Relaxed structures: P-3m1 Nd2O3(0001) on Fm-3m PbTe(100)

5 cells of Nd2O3(0001) on 3 of PbTe(100), with [1-100] along [001]; the film is strained by +1.7% and −2.2% in the plane and +0.6% along its normal. The learned potential PET-MAD placed the film on the substrate, for up to three pairs of terminations. DFT then relaxed up to 6 Å on each side of the interface, with the rest of the substrate held and the rest of the film rigid, and the same atoms of each slab alone.

The interface (40 Nd, 60 O, 21 Pb and 21 Te atoms), relaxed in r2SCAN+rVV10:
142
Lattice="4.6017 4.6017 0 -9.2034 4.6017 0 0 0 60.48" pbc="T T F"
Te -2.306 2.303 7.624
Te 2.296 2.303 7.624
Te -2.306 6.905 7.624
Pb -0.006 0.011 7.774
Pb -4.607 4.613 7.774
Pb -0.006 4.613 7.774
Pb -2.298 2.302 10.746
Pb -6.9 6.903 10.746
Pb -2.298 6.903 10.746
Te -4.602 4.597 10.846
Te 0 4.597 10.846
Te -4.602 9.199 10.846
Pb 0 0 14.139
Te -2.301 2.301 14.139
Te 2.301 2.301 14.139
Pb -4.602 4.602 14.139
Pb 0 4.602 14.139
Te -2.301 6.902 14.139
Te 0 0 17.393
Pb -2.301 2.301 17.393
Pb 2.301 2.301 17.393
Te -4.602 4.602 17.393
Te 0 4.602 17.393
Pb -2.301 6.902 17.393
Pb 0 0 20.647
Te -2.301 2.301 20.647
Te 2.301 2.301 20.647
Pb -4.602 4.602 20.647
Pb 0 4.602 20.647
Te -2.301 6.902 20.647
Te -0.018 0.026 23.858
Pb -2.315 2.297 23.866
Te -4.588 4.59 23.858
Pb -6.845 6.873 23.938
Pb -2.339 6.973 23.938
Te -0.026 4.585 24.049
Te 2.292 2.294 27.102
Pb -0.091 4.523 27.134
Te -2.318 6.903 27.1
Pb -4.741 4.637 27.264
Pb -4.58 9.073 27.262
Te -2.329 2.281 27.767
O -5.106 4.892 29.636
O -4.323 8.709 29.635
O 1.199 3.178 30.071
O -1.436 5.813 30.066
Nd -6.718 3.377 30.499
Nd -5.839 7.099 30.499
Nd -0.217 1.511 30.704
Nd -3.1 4.398 30.706
Nd 0.634 5.249 30.76
O -2.362 2.251 31.193
O -7.31 5.5 31.939
O -3.712 6.506 31.941
O -4.893 3.13 32.079
O 3.12 4.322 32.078
O -0.584 4.036 32.356
Nd -2.191 2.424 33.607
Nd -5.111 5.059 33.634
Nd -4.157 8.707 33.634
Nd 1.425 3.303 33.654
Nd -1.313 6.04 33.655
O -0.128 1.67 34.218
O -2.946 4.487 34.219
O -6.653 3.518 34.34
O 0.848 5.463 34.267
O -5.699 7.165 34.339
O -2.259 2.356 36.05
O 1.422 3.277 36.05
O -5.02 5.117 36.05
O -1.339 6.038 36.05
O -4.1 8.799 36.05
Nd -0.142 1.712 36.697
Nd -6.584 3.553 36.697
Nd -2.903 4.473 36.697
Nd 0.778 5.394 36.697
Nd -5.664 7.234 36.697
O -4.419 2.955 38.187
O -0.738 3.875 38.187
O 2.944 4.796 38.187
O -7.18 5.716 38.187
O -3.499 6.636 38.187
Nd -2.252 2.363 39.678
Nd 1.43 3.283 39.678
Nd -5.013 5.124 39.678
Nd -1.331 6.044 39.678
Nd -4.092 8.805 39.678
O -0.136 1.718 40.326
O -6.578 3.558 40.326
O -2.897 4.479 40.326
O 0.784 5.399 40.326
O -5.658 7.24 40.326
O -2.259 2.356 42.068
O 1.422 3.277 42.068
O -5.02 5.117 42.068
O -1.339 6.038 42.068
O -4.1 8.799 42.068
Nd -0.142 1.712 42.715
Nd -6.584 3.553 42.715
Nd -2.903 4.473 42.715
Nd 0.778 5.394 42.715
Nd -5.664 7.234 42.715
O -4.419 2.955 44.205
O -0.738 3.875 44.205
O 2.944 4.796 44.205
O -7.18 5.716 44.205
O -3.499 6.636 44.205
Nd -2.252 2.363 45.695
Nd 1.43 3.283 45.695
Nd -5.013 5.124 45.695
Nd -1.331 6.044 45.695
Nd -4.092 8.805 45.695
O -0.136 1.718 46.344
O -6.578 3.558 46.344
O -2.897 4.479 46.344
O 0.784 5.399 46.344
O -5.658 7.24 46.344
O -2.243 2.37 48.154
O 1.439 3.291 48.154
O -5.004 5.131 48.154
O -1.322 6.052 48.154
O -4.083 8.813 48.154
Nd -0.128 1.726 48.854
Nd -6.57 3.567 48.854
Nd -2.889 4.487 48.854
Nd 0.793 5.407 48.854
Nd -5.65 7.248 48.854
O -4.381 2.989 50.394
O -0.7 3.909 50.394
O 2.982 4.829 50.394
O -7.142 5.75 50.394
O -3.461 6.67 50.394
Nd -2.186 2.43 51.97
Nd 1.496 3.35 51.97
Nd -4.946 5.191 51.97
Nd -1.265 6.111 51.97
Nd -4.026 8.872 51.97
O -0.065 1.787 52.653
O -6.508 3.627 52.653
O -2.826 4.548 52.653
O 0.855 5.468 52.653
O -5.587 7.309 52.653

The strained slab of P-3m1 Nd2O3(0001) alone (40 Nd and 60 O atoms), relaxed in r2SCAN+rVV10:
100
Lattice="4.6017 4.6017 0 -9.2034 4.6017 0 0 0 36" pbc="T T F"
O -2.351 2.266 6.814
O 1.33 3.186 6.814
O -5.112 5.027 6.814
O -1.431 5.947 6.814
O -4.192 8.708 6.814
Nd -0.234 1.622 7.458
Nd -6.677 3.462 7.458
Nd -2.995 4.383 7.458
Nd 0.686 5.303 7.458
Nd -5.756 7.144 7.458
O -4.468 2.91 8.972
O -0.787 3.83 8.972
O 2.895 4.751 8.972
O -7.229 5.671 8.972
O -3.548 6.591 8.972
Nd -2.283 2.334 10.457
Nd 1.398 3.254 10.457
Nd -5.045 5.095 10.457
Nd -1.363 6.015 10.457
Nd -4.124 8.776 10.457
O -0.165 1.691 11.106
O -6.608 3.531 11.106
O -2.926 4.452 11.106
O 0.755 5.372 11.106
O -5.687 7.213 11.106
O -2.269 2.348 12.854
O 1.412 3.269 12.854
O -5.03 5.109 12.854
O -1.349 6.03 12.854
O -4.11 8.791 12.854
Nd -0.152 1.704 13.501
Nd -6.594 3.545 13.501
Nd -2.913 4.465 13.501
Nd 0.768 5.385 13.501
Nd -5.674 7.226 13.501
O -4.429 2.947 14.991
O -0.748 3.867 14.991
O 2.934 4.787 14.991
O -7.19 5.708 14.991
O -3.509 6.628 14.991
Nd -2.262 2.355 16.482
Nd 1.42 3.275 16.482
Nd -5.023 5.116 16.482
Nd -1.341 6.036 16.482
Nd -4.102 8.797 16.482
O -0.146 1.71 17.13
O -6.588 3.55 17.13
O -2.907 4.471 17.13
O 0.774 5.391 17.13
O -5.668 7.231 17.13
O -2.269 2.348 18.872
O 1.412 3.269 18.872
O -5.03 5.109 18.872
O -1.349 6.03 18.872
O -4.11 8.791 18.872
Nd -0.152 1.704 19.519
Nd -6.594 3.545 19.519
Nd -2.913 4.465 19.519
Nd 0.768 5.385 19.519
Nd -5.674 7.226 19.519
O -4.429 2.947 21.009
O -0.748 3.867 21.009
O 2.934 4.787 21.009
O -7.19 5.708 21.009
O -3.509 6.628 21.009
Nd -2.262 2.355 22.5
Nd 1.42 3.275 22.5
Nd -5.023 5.116 22.5
Nd -1.341 6.036 22.5
Nd -4.102 8.797 22.5
O -0.146 1.71 23.148
O -6.588 3.55 23.148
O -2.907 4.471 23.148
O 0.774 5.391 23.148
O -5.668 7.231 23.148
O -2.253 2.362 24.958
O 1.429 3.283 24.958
O -5.014 5.123 24.958
O -1.332 6.044 24.958
O -4.093 8.805 24.958
Nd -0.138 1.718 25.658
Nd -6.58 3.558 25.658
Nd -2.899 4.479 25.658
Nd 0.783 5.399 25.658
Nd -5.66 7.24 25.658
O -4.391 2.98 27.198
O -0.71 3.901 27.198
O 2.972 4.821 27.198
O -7.152 5.741 27.198
O -3.471 6.662 27.198
Nd -2.195 2.422 28.774
Nd 1.486 3.342 28.774
Nd -4.957 5.183 28.774
Nd -1.275 6.103 28.774
Nd -4.036 8.864 28.774
O -0.075 1.779 29.457
O -6.518 3.619 29.457
O -2.836 4.54 29.457
O 0.845 5.46 29.457
O -5.597 7.301 29.457
